Relaxed structures: Fm-3m Pd(111) on P42/nmc ZrO2(101)

7 cells of Pd(111) on 2 of ZrO2(101), with [12-3] along [010]; the film is strained by +0.1% and −1.4% in the plane and +0.8% along its normal. The learned potential PET-MAD placed the film on the substrate, for up to three pairs of terminations. DFT then relaxed up to 6 Å on each side of the interface, with the rest of the substrate held and the rest of the film rigid, and the same atoms of each slab alone.

The interface (O56Pd42Zr28), relaxed in r2SCAN+rVV10:
126
Lattice="-7.1917 0 0 -3.5958 -6.3232 0 0 0 46.08" pbc="T T F"
O -5.413 -0.567 6.701
O -1.818 -0.567 6.701
O -7.19 -4.065 6.917
O -3.594 -4.065 6.917
Zr -8.994 -5.008 7.531
Zr -5.399 -5.008 7.531
Zr -7.173 -1.747 7.647
Zr -3.577 -1.747 7.647
O -5.387 -2.622 8.22
O -1.791 -2.622 8.22
O -7.2 -6.211 8.479
O -3.604 -6.211 8.479
O -8.995 -4.787 9.615
O -5.399 -4.787 9.615
O -7.187 -2.025 9.883
O -3.591 -2.025 9.883
Zr -7.19 -6.034 10.53
Zr -3.594 -6.034 10.53
Zr -5.392 -2.908 10.476
Zr -1.796 -2.908 10.476
O -5.393 -0.58 11.102
O -1.797 -0.58 11.102
O -7.193 -4.152 11.382
O -3.597 -4.152 11.382
O -5.394 -2.713 12.565
O -1.798 -2.713 12.565
O -7.192 -6.301 12.86
O -3.596 -6.301 12.86
Zr -7.192 -3.995 13.452
Zr -3.596 -3.995 13.452
Zr -5.394 -0.834 13.452
Zr -1.798 -0.834 13.452
O -8.99 -4.852 14.044
O -5.394 -4.852 14.044
O -7.192 -2.117 14.339
O -3.596 -2.117 14.339
O -5.394 -0.668 15.523
O -1.798 -0.668 15.523
O -7.192 -4.256 15.818
O -3.596 -4.256 15.818
Zr -8.99 -5.112 16.41
Zr -5.394 -5.112 16.41
Zr -7.192 -1.951 16.41
Zr -3.596 -1.951 16.41
O -5.394 -2.807 17.002
O -1.798 -2.807 17.002
O -7.192 -0.072 17.297
O -3.596 -0.072 17.297
O -8.99 -4.946 18.481
O -5.394 -4.946 18.481
O -7.192 -2.211 18.776
O -3.596 -2.211 18.776
Zr -7.192 -6.229 19.368
Zr -3.596 -6.229 19.368
Zr -5.394 -3.067 19.368
Zr -1.798 -3.067 19.368
O -5.394 -0.762 19.96
O -1.798 -0.762 19.96
O -7.192 -4.35 20.254
O -3.596 -4.35 20.254
O -1.8 -2.901 21.423
O -5.396 -2.898 21.457
O -7.156 -0.166 21.727
O -3.629 -0.17 21.724
Zr -7.173 -4.189 22.322
Zr -3.605 -4.197 22.326
Zr -5.393 -1.031 22.288
Zr -1.799 -0.993 22.344
O -5.393 -5.102 22.721
O -8.98 -5.004 23.017
O -7.263 -2.291 23.206
O -3.536 -2.3 23.21
O -5.398 -0.904 24.335
O -1.829 -0.781 24.466
O -3.696 -4.492 24.652
O -7.071 -4.448 24.661
Zr -8.98 -5.282 25.195
Zr -7.175 -2.145 25.237
Zr -3.581 -2.093 25.238
Zr -5.379 -5.297 25.525
O -1.798 -3.084 25.713
O -5.355 -2.972 25.961
O -7.071 -0.267 26.145
O -3.777 -0.189 26.143
Pd -7.926 -6.273 28.139
Pd -2.815 -4.443 28.134
Pd -4.897 -2.687 28.094
Pd -6.949 -0.815 28.144
Pd -5.39 -5.355 28.163
Pd -7.462 -3.575 28.154
Pd -2.287 -1.779 28.174
Pd -9.493 -5.941 30.392
Pd -6.948 -5.049 30.447
Pd -4.381 -4.13 30.43
Pd -6.451 -2.316 30.387
Pd -3.872 -1.459 30.402
Pd -9.003 -3.248 30.458
Pd -1.298 -0.533 30.451
Pd -3.885 -5.632 32.673
Pd -8.515 -4.74 32.696
Pd -5.945 -3.823 32.679
Pd -3.377 -2.922 32.695
Pd -7.991 -2.025 32.694
Pd -5.432 -1.119 32.651
Pd -2.864 -0.223 32.682
Pd -8.013 -6.23 34.938
Pd -5.444 -5.327 34.938
Pd -2.876 -4.424 34.938
Pd -7.499 -3.521 34.938
Pd -4.931 -2.617 34.938
Pd -2.362 -1.714 34.938
Pd -6.985 -0.811 34.938
Pd -9.558 -5.928 37.181
Pd -6.99 -5.025 37.181
Pd -4.422 -4.122 37.181
Pd -1.853 -3.218 37.181
Pd -6.476 -2.315 37.181
Pd -3.908 -1.412 37.181
Pd -1.339 -0.508 37.181
Pd -3.911 -5.622 39.452
Pd -8.534 -4.718 39.452
Pd -5.966 -3.815 39.452
Pd -3.398 -2.912 39.452
Pd -8.021 -2.008 39.452
Pd -5.452 -1.105 39.452
Pd -2.884 -0.202 39.452

The strained slab of Fm-3m Pd(111) alone (Pd42), relaxed in r2SCAN+rVV10:
42
Lattice="-7.1917 0 0 -3.5958 -6.3232 0 0 0 25.6" pbc="T T F"
Pd -7.953 -6.286 7.168
Pd -5.382 -5.38 7.17
Pd -2.813 -4.476 7.17
Pd -7.439 -3.576 7.166
Pd -4.87 -2.671 7.169
Pd -2.3 -1.764 7.169
Pd -6.924 -0.864 7.167
Pd -9.516 -5.962 9.439
Pd -6.948 -5.056 9.44
Pd -4.38 -4.154 9.44
Pd -9.003 -3.251 9.439
Pd -6.436 -2.348 9.438
Pd -3.866 -1.442 9.437
Pd -1.297 -0.541 9.441
Pd -3.89 -5.641 11.68
Pd -8.514 -4.737 11.678
Pd -5.944 -3.834 11.68
Pd -3.376 -2.929 11.678
Pd -8 -2.028 11.679
Pd -5.432 -1.124 11.678
Pd -2.863 -0.219 11.679
Pd -8.017 -6.229 13.92
Pd -5.449 -5.326 13.92
Pd -2.88 -4.423 13.92
Pd -7.504 -3.52 13.92
Pd -4.935 -2.616 13.92
Pd -2.367 -1.713 13.92
Pd -6.99 -0.809 13.92
Pd -9.563 -5.927 16.163
Pd -6.995 -5.024 16.163
Pd -4.426 -4.121 16.163
Pd -1.858 -3.217 16.163
Pd -6.481 -2.314 16.163
Pd -3.912 -1.411 16.163
Pd -1.344 -0.507 16.163
Pd -3.916 -5.621 18.434
Pd -8.539 -4.717 18.434
Pd -5.971 -3.814 18.434
Pd -3.402 -2.911 18.434
Pd -8.025 -2.007 18.434
Pd -5.457 -1.104 18.434
Pd -2.889 -0.201 18.434
